Relaxed surfaces of LiAlS2 (P-4m2)

Miller indices refer to the conventional cell with roughly a = 3.7 Å, c = 5.8 Å. A slab's termination, or an adsorbate's site, needn't be the most stable one. Unless it was free, the lattice is the bulk crystal's, which may come from another functional.

A (001) slab (6 Al, 6 Li and 12 S atoms), relaxed in r2SCAN:
24
Lattice="5.2199 0 0 0 5.2199 0 0 0 31.2471" pbc="T T F"
Li 0 0 7.53
S 1.397 1.397 8.557
S 3.823 3.823 8.557
Al 2.61 0 9.89
Al 0 2.61 9.89
S 3.926 1.294 11.217
S 1.294 3.926 11.217
Li 2.61 2.61 12.747
Li 0 0 12.767
S 1.308 1.308 14.298
S 3.912 3.912 14.298
Al 2.61 0 15.624
Al 0 2.61 15.624
S 3.918 1.302 16.949
S 1.302 3.918 16.949
Li 0 0 18.5
Li 2.61 2.61 18.48
S 1.316 1.316 20.031
S 3.904 3.904 20.031
Al 2.61 0 21.358
Al 0 2.61 21.358
S 4.007 1.213 22.69
S 1.213 4.007 22.69
Li 2.61 2.61 23.717

A (001) slab (3 Al, 3 Li and 6 S atoms), relaxed in r2SCAN with the first 4 atoms held:
12
Lattice="3.691 0 0 0 3.691 0 0 0 29.708" pbc="T T F"
Li 0 0 12.759
S 0 1.845 14.298
Al 1.845 1.845 15.624
S 1.845 0 16.949
Li 0 0 6.989
S 0 1.845 8.458
Al 1.845 1.845 9.831
S 1.845 0 11.121
Li 0 0 18.582
S 0 1.845 20.028
Al 1.845 1.845 21.395
S 1.845 0 22.708

A (100) slab (8 Al, 8 Li and 16 S atoms), relaxed in r2SCAN with the first 12 atoms held:
32
Lattice="3.691 0 0 0 11.4581 0 0 0 28.824" pbc="T T F"
Al 1.845 2.865 12.566
S 0 4.19 12.566
Al 1.845 8.594 12.566
S 0 9.919 12.566
Li 0 0 14.412
S 1.845 1.539 14.412
Li 0 5.729 14.412
S 1.845 7.268 14.412
Al 1.845 2.865 16.257
S 0 4.19 16.257
Al 1.845 8.594 16.257
S 0 9.919 16.257
S 0 1.596 7.425
S 0 7.679 7.529
Li 0 10.33 7.511
Al 1.845 1.204 8.615
Al 1.845 8.137 8.715
S 1.845 10.373 9.055
Li 0 11.293 10.674
S 1.845 1.484 10.843
Li 0 5.751 10.792
S 1.845 7.179 10.783
Li 0 0.022 18.032
S 1.845 1.45 18.041
S 1.845 7.213 17.981
Li 0 5.564 18.15
S 1.845 4.644 19.769
Al 1.845 2.408 20.109
Al 1.845 6.933 20.209
S 0 1.949 21.295
Li 0 4.601 21.313
S 0 7.325 21.399

A (112) slab (7 Al, 7 Li and 14 S atoms), relaxed in r2SCAN:
28
Lattice="5.2199 0 0 0 7.7504 0 0 0 25.7794" pbc="T T F"
S 4.076 2.297 6.869
S 3.824 6.341 7.139
Li 5.148 4.321 7.174
Al 4.896 0.48 7.573
Li 2.714 2.539 8.826
S 1.386 0.49 9.007
Al 2.613 6.32 9.044
S 1.31 4.49 9.093
S 3.947 6.453 10.884
Li 0.036 0.738 11.005
S 3.912 2.732 11.009
Al 0.012 4.576 10.955
S 1.331 4.694 12.797
Al 2.637 2.837 12.89
Li 2.638 6.712 12.89
S 1.331 0.98 12.982
Al 0.012 1.097 14.824
S 3.912 2.941 14.771
Li 0.036 4.935 14.775
S 3.947 6.971 14.895
S 1.31 1.183 16.686
Al 2.613 7.104 16.735
S 1.386 5.184 16.772
Li 2.714 3.135 16.954
Al 4.896 5.194 18.207
Li 5.148 1.352 18.606
S 3.824 7.083 18.64
S 4.076 3.377 18.911

A (113) slab (14 Al, 14 Li and 28 S atoms), relaxed in r2SCAN with the first 22 atoms held:
56
Lattice="10.0468 0 0 -2.712 10.0813 0 0 0 24.8482" pbc="T T F"
S 7.535 0.676 10.584
S 6.179 5.716 10.584
Al 8.29 4.933 10.883
Al 6.934 9.974 10.883
S 1.033 1.629 11.182
S -0.323 6.67 11.182
Li 3.267 0.879 11.654
Li 1.911 5.919 11.654
S 4.823 2.649 12.125
S 3.467 7.689 12.125
Al 6.934 1.865 12.424
Al 5.578 6.906 12.424
S 8.368 3.602 12.723
S 7.012 8.643 12.723
Li 0.555 2.852 13.195
Li -0.801 7.893 13.195
S 2.111 4.622 13.666
S 0.755 9.662 13.666
Al 4.222 3.839 13.965
Al 2.866 8.879 13.965
S 7.012 0.535 14.264
S 5.656 5.576 14.264
Li -2.112 10.005 7.154
S 1.604 1.951 7.481
S 0.172 6.942 7.462
S 3.837 7.666 7.924
S 5.196 2.667 7.957
Al 2.155 6.402 8.23
Al 3.578 1.361 8.314
Li 5.902 6.957 8.625
Li 7.268 2.136 8.765
S 8.86 3.853 8.989
S 7.489 8.764 9.027
Al -0.442 7.967 9.327
Al 0.842 3.022 9.361
S 2.391 4.672 9.645
S 1.036 9.691 9.677
Li 3.374 8.919 9.934
Li 4.702 3.905 9.974
Li 7.846 4.721 14.89
Li 6.471 9.783 14.897
S 0.767 1.522 15.203
S -0.582 6.563 15.173
Al 2.936 0.879 15.489
Al 1.562 5.808 15.519
S 2.987 7.56 15.823
S 4.28 2.613 15.856
Li 6.535 1.941 16.097
Li 5.244 6.77 16.22
Al -1.321 8.148 16.548
Al 0.11 3.153 16.605
S 8.075 3.426 16.908
S 6.662 8.44 16.903
S 1.56 4.609 17.379
S 0.088 9.653 17.373
Li 1.963 8.385 17.7
